Relaxed structures: Fm-3m Ag(111) on P-3m1 BaMg2As2(10-11)

21 cells of Ag(111) on 4 of BaMg2As2(10-11), with [10-1] along [2-1-1-3]; the film is strained by +3.1% and −1.1% in the plane and −0.5% along its normal. The learned potential PET-MAD placed the film on the substrate, for up to three pairs of terminations. DFT then relaxed up to 6 Å on each side of the interface, with the rest of the substrate held and the rest of the film rigid, and the same atoms of each slab alone.

The interface (Ag105As56Ba28Mg56), relaxed in r2SCAN+rVV10:
245
Lattice="2.234 8.6433 0 -15.6381 8.6433 0 0 0 48" pbc="T T F"
Mg -4.47 3.123 7.184
Mg -0.002 3.123 7.184
Mg -11.172 11.767 7.184
Mg -6.704 11.767 7.184
As -6.703 4.406 7.577
As -2.235 4.406 7.577
As -13.405 13.049 7.577
As -8.937 13.049 7.577
Ba -8.938 6.921 7.707
Ba -4.47 6.921 7.707
Ba -0.002 6.921 7.707
Ba -11.172 15.564 7.707
As -0.002 0.687 8.046
As -11.172 9.33 8.046
As -6.704 9.33 8.046
As -2.236 9.33 8.046
Mg -2.235 1.92 8.898
Mg -13.405 10.563 8.898
Mg -8.937 10.563 8.898
Mg -4.469 10.563 8.898
Mg -6.703 4.846 10.245
Mg -2.235 4.846 10.245
Mg -13.405 13.49 10.245
Mg -8.937 13.49 10.245
As -8.938 6.15 11.009
As -4.47 6.15 11.009
As -0.002 6.15 11.009
As -11.172 14.793 11.009
Ba -11.172 8.617 11.276
Ba -6.704 8.616 11.276
Ba -2.236 8.616 11.276
Ba -13.406 17.26 11.276
As -2.235 2.455 11.509
As -13.405 11.098 11.509
As -8.937 11.098 11.509
As -4.469 11.098 11.509
Mg -4.468 3.744 12.262
Mg 0 3.744 12.262
Mg -11.17 12.387 12.262
Mg -6.702 12.387 12.262
Mg -8.936 6.596 13.72
Mg -4.468 6.595 13.72
Mg 0 6.595 13.72
Mg -11.17 15.239 13.72
As -11.17 7.887 14.516
As -6.702 7.887 14.516
As -2.234 7.887 14.516
As -13.404 16.53 14.516
Ba -2.234 1.714 14.721
Ba -13.404 10.357 14.721
Ba -8.936 10.357 14.721
Ba -4.468 10.357 14.721
As -4.468 4.185 14.926
As 0 4.185 14.926
As -11.17 12.828 14.926
As -6.702 12.828 14.926
Mg -6.702 5.476 15.722
Mg -2.234 5.476 15.722
Mg -13.404 14.12 15.722
Mg -8.936 14.12 15.722
Mg -11.17 8.328 17.18
Mg -6.702 8.328 17.18
Mg -2.234 8.328 17.18
Mg -13.404 16.971 17.18
As -13.404 9.619 17.976
As -8.936 9.619 17.976
As -4.468 9.619 17.976
As 0 9.619 17.976
Ba -4.468 3.446 18.181
Ba 0 3.446 18.181
Ba -11.17 12.09 18.181
Ba -6.702 12.09 18.181
As -6.702 5.917 18.387
As -2.234 5.917 18.387
As -13.404 14.561 18.387
As -8.936 14.561 18.387
Mg -8.936 7.209 19.182
Mg -4.468 7.209 19.182
Mg 0 7.209 19.182
Mg -11.17 15.852 19.182
Mg -2.234 1.417 20.64
Mg -13.404 10.06 20.64
Mg -8.936 10.06 20.64
Mg -4.468 10.06 20.64
As -4.468 2.708 21.436
As 0 2.708 21.436
As -11.17 11.351 21.436
As -6.702 11.351 21.436
Ba -6.702 5.179 21.641
Ba -2.234 5.179 21.641
Ba -13.404 13.822 21.641
Ba -8.936 13.822 21.641
As -13.404 7.649 21.846
As -8.936 7.65 21.846
As -4.468 7.649 21.846
As 0 7.649 21.846
Mg 0 0.297 22.642
Mg -11.17 8.941 22.642
Mg -6.702 8.941 22.642
Mg -2.234 8.941 22.642
Mg -4.468 3.149 24.1
Mg 0 3.149 24.1
Mg -11.17 11.792 24.1
Mg -6.702 11.792 24.1
As -6.701 4.434 24.865
As -2.238 4.44 24.869
As -13.402 13.087 24.891
As -8.938 13.092 24.864
Ba -8.931 6.908 25.092
Ba -4.468 6.91 25.108
Ba -0.003 6.904 25.116
Ba -11.172 15.555 25.115
As 0.003 0.725 25.299
As -11.172 9.368 25.29
As -6.701 9.371 25.288
As -2.233 9.365 25.299
Mg -2.231 2.007 26.039
Mg -8.94 10.657 26.022
Mg -4.464 10.652 26.048
Mg -13.402 10.658 26.062
Mg -6.685 4.926 27.505
Mg -2.265 4.923 27.521
Mg -8.932 13.587 27.513
Mg -13.39 13.576 27.561
As -8.909 6.2 28.337
As -4.493 6.179 28.395
As -0.023 6.175 28.388
As -11.153 14.844 28.436
Ba -11.13 8.632 28.569
Ba -6.712 8.645 28.568
Ba -2.252 8.612 28.611
As -8.901 11.118 28.633
Ba -13.406 17.269 28.605
As -2.255 2.439 28.669
As -13.397 11.091 28.706
As -4.474 11.084 28.697
Mg -0.024 3.7 29.232
Mg -6.681 12.407 29.244
Mg -4.48 3.698 29.295
Mg -11.139 12.314 29.251
Ag -8.342 6.121 31.205
Ag -0.694 5.764 31.268
Ag -13.1 7.313 31.323
Ag -1.517 2.791 31.437
Ag -5.492 6.903 31.36
Ag -4.781 9.827 31.413
Ag -12.354 10.25 31.42
Ag -9.562 11.02 31.389
Ag -6.325 4.074 31.518
Ag -8.826 13.917 31.497
Ag -13.617 15.175 31.538
Ag -3.459 4.939 31.566
Ag 0.008 8.593 31.579
Ag -2.032 10.646 31.613
Ag -14.317 12.297 31.604
Ag -2.751 7.765 31.677
Ag -10.314 8.158 31.655
Ag -7.551 8.962 31.667
Ag -15.083 9.418 31.685
Ag -11.585 13.172 31.716
Ag -6.831 11.817 31.776
Ag -0.405 4.08 33.778
Ag -5.157 5.301 33.846
Ag -7.195 7.274 33.805
Ag -4.466 8.166 33.837
Ag -12.026 8.596 33.808
Ag -11.235 11.422 33.836
Ag -1.135 1.216 33.891
Ag -3.143 3.255 33.877
Ag -7.915 4.513 33.872
Ag -2.369 6.109 33.883
Ag -9.93 6.5 33.862
Ag 0.348 6.926 33.856
Ag -1.653 9.021 33.916
Ag -9.213 9.434 33.9
Ag -6.426 10.198 33.938
Ag -13.984 10.67 33.924
Ag -3.706 11.058 33.87
Ag -8.527 12.295 33.895
Ag -13.261 13.543 33.919
Ag -10.448 14.418 33.892
Ag -12.506 16.381 33.871
Ag -2.784 1.595 36.204
Ag -0.019 2.418 36.204
Ag -4.806 3.652 36.204
Ag -2.04 4.476 36.204
Ag 0.726 5.299 36.204
Ag -6.827 5.71 36.204
Ag -4.061 6.534 36.204
Ag -11.614 6.945 36.204
Ag -1.295 7.357 36.204
Ag -8.848 7.768 36.204
Ag 1.471 8.18 36.204
Ag -6.082 8.591 36.204
Ag -13.635 9.003 36.204
Ag -3.316 9.415 36.204
Ag -10.869 9.826 36.204
Ag -8.104 10.649 36.204
Ag -5.338 11.472 36.204
Ag -12.891 11.884 36.204
Ag -10.125 12.707 36.204
Ag -7.359 13.53 36.204
Ag -12.146 14.765 36.204
Ag -1.669 2.843 38.525
Ag -6.457 4.078 38.525
Ag -3.691 4.901 38.525
Ag -0.925 5.724 38.525
Ag -8.478 6.136 38.525
Ag -5.712 6.959 38.525
Ag -13.265 7.371 38.525
Ag -2.946 7.782 38.525
Ag -10.499 8.194 38.525
Ag -0.18 8.605 38.525
Ag -7.733 9.017 38.525
Ag -15.286 9.428 38.525
Ag -4.967 9.84 38.525
Ag -12.52 10.252 38.525
Ag -2.201 10.663 38.525
Ag -9.754 11.075 38.525
Ag -6.988 11.898 38.525
Ag -14.542 12.31 38.525
Ag -11.776 13.133 38.525
Ag -9.01 13.956 38.525
Ag -13.797 15.191 38.525
Ag -1.295 1.209 40.864
Ag -3.316 3.267 40.864
Ag -0.55 4.09 40.864
Ag -8.103 4.501 40.864
Ag -5.337 5.325 40.864
Ag -2.571 6.148 40.864
Ag -10.124 6.559 40.864
Ag 0.195 6.971 40.864
Ag -7.358 7.383 40.864
Ag -4.592 8.206 40.864
Ag -12.146 8.617 40.864
Ag -1.827 9.029 40.864
Ag -9.38 9.441 40.864
Ag -6.614 10.264 40.864
Ag -14.167 10.675 40.864
Ag -3.848 11.087 40.864
Ag -11.401 11.498 40.864
Ag -8.635 12.322 40.864
Ag -13.422 13.556 40.864
Ag -10.656 14.38 40.864
Ag -12.677 16.437 40.864

The strained slab of Fm-3m Ag(111) alone (Ag105), relaxed in r2SCAN+rVV10:
105
Lattice="2.234 8.6433 0 -15.6381 8.6433 0 0 0 22.4" pbc="T T F"
Ag -1.497 2.816 6.537
Ag -6.286 4.051 6.539
Ag -3.517 4.871 6.547
Ag -0.752 5.698 6.538
Ag -8.306 6.111 6.54
Ag -5.539 6.931 6.54
Ag -13.093 7.347 6.539
Ag -2.774 7.757 6.541
Ag -10.327 8.17 6.539
Ag -0.007 8.58 6.538
Ag -7.562 8.99 6.536
Ag -15.114 9.403 6.537
Ag -4.798 9.812 6.539
Ag -12.348 10.228 6.539
Ag -2.031 10.635 6.54
Ag -9.584 11.05 6.537
Ag -6.819 11.873 6.539
Ag -14.372 12.281 6.538
Ag -11.603 13.107 6.539
Ag -8.838 13.933 6.539
Ag -13.624 15.164 6.536
Ag -1.121 1.187 8.876
Ag -3.144 3.242 8.876
Ag -0.377 4.065 8.879
Ag -7.931 4.477 8.878
Ag -5.165 5.301 8.879
Ag -2.397 6.123 8.878
Ag -9.95 6.536 8.877
Ag 0.369 6.946 8.877
Ag -7.184 7.362 8.877
Ag -4.418 8.181 8.878
Ag -11.971 8.594 8.878
Ag -1.652 9.005 8.878
Ag -9.206 9.418 8.876
Ag -6.441 10.241 8.877
Ag -13.994 10.651 8.878
Ag -3.677 11.063 8.876
Ag -11.228 11.475 8.878
Ag -8.461 12.298 8.877
Ag -13.25 13.532 8.876
Ag -10.483 14.355 8.878
Ag -12.504 16.413 8.876
Ag -2.776 1.611 11.204
Ag -0.01 2.434 11.204
Ag -4.797 3.669 11.204
Ag -2.031 4.492 11.204
Ag 0.735 5.315 11.204
Ag -6.818 5.727 11.204
Ag -4.052 6.55 11.204
Ag -11.605 6.962 11.204
Ag -1.286 7.373 11.204
Ag -8.839 7.785 11.204
Ag 1.48 8.196 11.204
Ag -6.073 8.608 11.204
Ag -13.627 9.019 11.204
Ag -3.308 9.431 11.204
Ag -10.861 9.843 11.204
Ag -8.095 10.666 11.204
Ag -5.329 11.489 11.204
Ag -12.882 11.9 11.204
Ag -10.116 12.724 11.204
Ag -7.35 13.547 11.204
Ag -12.137 14.782 11.204
Ag -1.661 2.86 13.525
Ag -6.448 4.094 13.525
Ag -3.682 4.918 13.525
Ag -0.916 5.741 13.525
Ag -8.469 6.152 13.525
Ag -5.703 6.975 13.525
Ag -13.256 7.387 13.525
Ag -2.937 7.799 13.525
Ag -10.49 8.21 13.525
Ag -0.171 8.622 13.525
Ag -7.724 9.033 13.525
Ag -15.277 9.445 13.525
Ag -4.958 9.857 13.525
Ag -12.511 10.268 13.525
Ag -2.192 10.68 13.525
Ag -9.745 11.091 13.525
Ag -6.98 11.915 13.525
Ag -14.533 12.326 13.525
Ag -11.767 13.149 13.525
Ag -9.001 13.972 13.525
Ag -13.788 15.207 13.525
Ag -1.286 1.225 15.863
Ag -3.307 3.283 15.863
Ag -0.541 4.106 15.863
Ag -8.094 4.518 15.863
Ag -5.328 5.341 15.863
Ag -2.562 6.164 15.863
Ag -10.115 6.576 15.863
Ag 0.204 6.987 15.863
Ag -7.349 7.399 15.863
Ag -4.584 8.222 15.863
Ag -12.137 8.634 15.863
Ag -1.818 9.045 15.863
Ag -9.371 9.457 15.863
Ag -6.605 10.28 15.863
Ag -14.158 10.692 15.863
Ag -3.839 11.103 15.863
Ag -11.392 11.515 15.863
Ag -8.626 12.338 15.863
Ag -13.413 13.573 15.863
Ag -10.647 14.396 15.863
Ag -12.669 16.454 15.863
